Relaxed structures: Fm-3m NaCl(110) on R-3m CuAlO2(01-12)

3 cells of NaCl(110) on 4 of CuAlO2(01-12), with [001] along [2-1-10]; the film is strained by +2.1% and −0.1% in the plane and −0.3% along its normal. The learned potential PET-MAD placed the film on the substrate, for up to three pairs of terminations. DFT then relaxed up to 6 Å on each side of the interface, with the rest of the substrate held and the rest of the film rigid, and the same atoms of each slab alone.

The interface (32 Al, 30 Cl, 32 Cu, 30 Na and 64 O atoms), relaxed in r2SCAN+rVV10:
188
Lattice="5.6686 0 0 0 11.7613 0 0 0 50.4" pbc="T T F"
O 1.416 2.818 6.574
O 4.25 2.818 6.574
O 1.416 8.699 6.574
O 4.25 8.699 6.574
Cu 1.417 1.032 7.063
Cu 4.252 1.032 7.063
Al 2.834 3.791 7.139
Al 5.668 3.791 7.139
Cu 1.417 6.912 7.063
Cu 4.252 6.912 7.063
Al 2.834 9.671 7.139
Al 5.668 9.671 7.139
O 1.416 5.087 7.484
O 4.251 5.087 7.484
O 1.416 10.967 7.484
O 4.251 10.967 7.484
O 2.833 3.541 8.972
O 5.668 3.541 8.972
O 2.833 9.421 8.972
O 5.668 9.421 8.972
Cu 0.001 1.752 9.444
Cu 2.835 1.752 9.444
Al 1.416 4.711 9.414
Al 4.25 4.711 9.414
Cu 0.001 7.633 9.444
Cu 2.835 7.633 9.444
Al 1.416 10.591 9.414
Al 4.25 10.591 9.414
O 0 5.853 9.922
O 2.834 5.853 9.922
O 0 11.734 9.922
O 2.834 11.734 9.922
O 1.417 4.255 11.27
O 4.251 4.255 11.27
O 1.417 10.135 11.27
O 4.251 10.135 11.27
Cu 1.417 2.466 11.78
Cu 4.252 2.466 11.78
Al 0 5.406 11.78
Al 2.834 5.406 11.78
Cu 1.417 8.346 11.78
Cu 4.252 8.346 11.78
Al 0 11.286 11.78
Al 2.834 11.286 11.78
O 1.417 0.677 12.298
O 4.252 0.677 12.298
O 1.417 6.558 12.298
O 4.252 6.558 12.298
O 0 4.937 13.619
O 2.834 4.937 13.619
O 0 10.818 13.619
O 2.834 10.818 13.619
Al 1.417 0.208 14.137
Al 4.252 0.208 14.137
Cu 0 3.148 14.137
Cu 2.834 3.148 14.137
Al 1.417 6.089 14.137
Al 4.252 6.089 14.137
Cu 0 9.029 14.137
Cu 2.834 9.029 14.137
O 0 1.36 14.655
O 2.834 1.36 14.655
O 0 7.241 14.655
O 2.834 7.241 14.655
O 1.417 5.62 15.977
O 4.252 5.62 15.977
O 1.417 11.501 15.977
O 4.252 11.501 15.977
Al 0 0.891 16.495
Al 2.834 0.891 16.495
Cu 1.417 3.832 16.495
Cu 4.252 3.832 16.495
Al 0 6.772 16.495
Al 2.834 6.772 16.495
Cu 1.417 9.712 16.495
Cu 4.252 9.712 16.495
O 1.417 2.043 17.013
O 4.252 2.043 17.013
O 1.417 7.924 17.013
O 4.252 7.924 17.013
O 0 0.422 18.334
O 2.834 0.422 18.334
O 0 6.303 18.334
O 2.834 6.303 18.334
Al 1.417 1.574 18.852
Al 4.252 1.574 18.852
Cu 0 4.515 18.852
Cu 2.834 4.515 18.852
Al 1.417 7.455 18.852
Al 4.252 7.455 18.852
Cu 0 10.395 18.852
Cu 2.834 10.395 18.852
O 0.008 2.724 19.366
O 2.826 2.724 19.366
O 0.007 8.607 19.361
O 2.828 8.607 19.361
O 1.418 1.113 20.716
O 4.252 1.129 20.712
O 1.418 6.995 20.707
O 4.252 7.011 20.699
Al 0.018 2.264 21.223
Al 2.818 2.265 21.223
Cu 1.418 5.208 21.209
Cu 4.252 5.227 21.155
Al 0.012 8.149 21.211
Al 2.824 8.149 21.211
Cu 1.418 11.091 21.217
Cu 4.253 11.113 21.164
O 4.253 3.43 21.61
O 4.253 9.326 21.614
O 1.417 3.425 21.727
O 1.417 9.307 21.715
O 2.86 7.755 23.103
O 5.646 7.754 23.107
O 2.845 1.877 23.155
O 5.66 1.876 23.154
Al 4.252 3.174 23.391
Al 4.253 9.062 23.404
Cu 2.882 5.938 23.512
Cu 5.624 5.935 23.516
Cu 0.011 0.043 23.558
Cu 2.827 0.045 23.561
Al 1.419 3.149 23.637
Al 1.419 8.982 23.601
O 2.894 4.173 24.02
O 5.611 4.169 24.03
O 2.872 10.009 24.059
O 5.635 10.008 24.065
Cl 1.435 7.497 25.965
Na 4.279 11.05 26.186
Cl 1.439 3.019 26.272
Na 4.283 3.432 26.34
Na 4.273 7.264 26.297
Cl 1.442 11.306 26.472
Na 1.442 5.273 28.02
Cl 4.276 5.354 28.134
Cl 4.277 1.405 28.194
Cl 4.276 9.179 28.164
Na 1.442 9.283 28.154
Na 1.443 1.341 28.325
Cl 1.444 3.399 30.13
Cl 1.444 7.24 30.059
Na 4.279 11.191 30.13
Na 4.279 3.34 30.156
Na 4.279 7.278 30.174
Cl 1.444 11.159 30.228
Na 1.445 1.387 32.11
Cl 4.279 1.387 32.11
Na 1.445 5.307 32.11
Cl 4.279 5.307 32.11
Na 1.445 9.228 32.11
Cl 4.279 9.228 32.11
Cl 1.445 3.347 34.066
Na 4.279 3.347 34.066
Cl 1.445 7.267 34.066
Na 4.279 7.267 34.066
Cl 1.445 11.188 34.066
Na 4.279 11.188 34.066
Na 1.445 1.387 36.022
Cl 4.279 1.387 36.022
Na 1.445 5.307 36.022
Cl 4.279 5.307 36.022
Na 1.445 9.228 36.022
Cl 4.279 9.228 36.022
Cl 1.445 3.347 37.979
Na 4.279 3.347 37.979
Cl 1.445 7.267 37.979
Na 4.279 7.267 37.979
Cl 1.445 11.188 37.979
Na 4.279 11.188 37.979
Na 1.441 1.387 39.905
Cl 4.28 1.386 39.95
Na 1.441 5.308 39.905
Cl 4.28 5.306 39.95
Na 1.441 9.228 39.905
Cl 4.28 9.227 39.95
Cl 1.446 3.348 41.874
Cl 1.446 7.268 41.874
Cl 1.446 11.189 41.874
Na 4.286 3.35 41.963
Na 4.286 7.27 41.963
Na 4.286 11.19 41.963
Na 1.446 1.385 43.677
Na 1.446 5.306 43.677
Na 1.446 9.226 43.677
Cl 4.282 1.387 43.866
Cl 4.282 5.308 43.866
Cl 4.282 9.228 43.866

The strained slab of Fm-3m NaCl(110) alone (30 Cl and 30 Na atoms), relaxed in r2SCAN+rVV10:
60
Lattice="5.6686 0 0 0 11.7613 0 0 0 30.72" pbc="T T F"
Cl 1.449 3.357 6.538
Cl 1.445 7.277 6.536
Cl 1.449 11.197 6.536
Na 4.286 3.363 6.724
Na 4.268 7.282 6.718
Na 4.277 11.202 6.722
Na 1.451 1.397 8.434
Na 1.448 5.32 8.437
Na 1.447 9.235 8.444
Cl 4.282 1.403 8.53
Cl 4.281 5.324 8.532
Cl 4.283 9.243 8.531
Cl 1.45 3.36 10.462
Na 4.285 3.363 10.502
Cl 1.452 7.282 10.461
Na 4.288 7.286 10.505
Cl 1.451 11.2 10.462
Na 4.287 11.204 10.504
Na 1.454 1.4 12.428
Cl 4.288 1.4 12.428
Na 1.454 5.321 12.428
Cl 4.288 5.321 12.428
Na 1.454 9.241 12.428
Cl 4.288 9.241 12.428
Cl 1.454 3.361 14.385
Na 4.288 3.361 14.385
Cl 1.454 7.281 14.385
Na 4.288 7.281 14.385
Cl 1.454 11.201 14.385
Na 4.288 11.201 14.385
Na 1.454 1.4 16.341
Cl 4.288 1.4 16.341
Na 1.454 5.321 16.341
Cl 4.288 5.321 16.341
Na 1.454 9.241 16.341
Cl 4.288 9.241 16.341
Cl 1.454 3.361 18.297
Na 4.288 3.361 18.297
Cl 1.454 7.281 18.297
Na 4.288 7.281 18.297
Cl 1.454 11.201 18.297
Na 4.288 11.201 18.297
Na 1.45 1.401 20.224
Na 1.45 5.322 20.224
Na 1.45 9.242 20.224
Cl 4.288 1.4 20.269
Cl 4.288 5.32 20.269
Cl 4.288 9.241 20.269
Cl 1.455 3.362 22.193
Cl 1.455 7.282 22.193
Cl 1.455 11.203 22.193
Na 4.295 3.363 22.282
Na 4.295 7.284 22.282
Na 4.295 11.204 22.282
Na 1.455 1.399 23.995
Na 1.455 5.319 23.995
Na 1.455 9.24 23.995
Cl 4.291 1.401 24.184
Cl 4.291 5.321 24.184
Cl 4.291 9.242 24.184
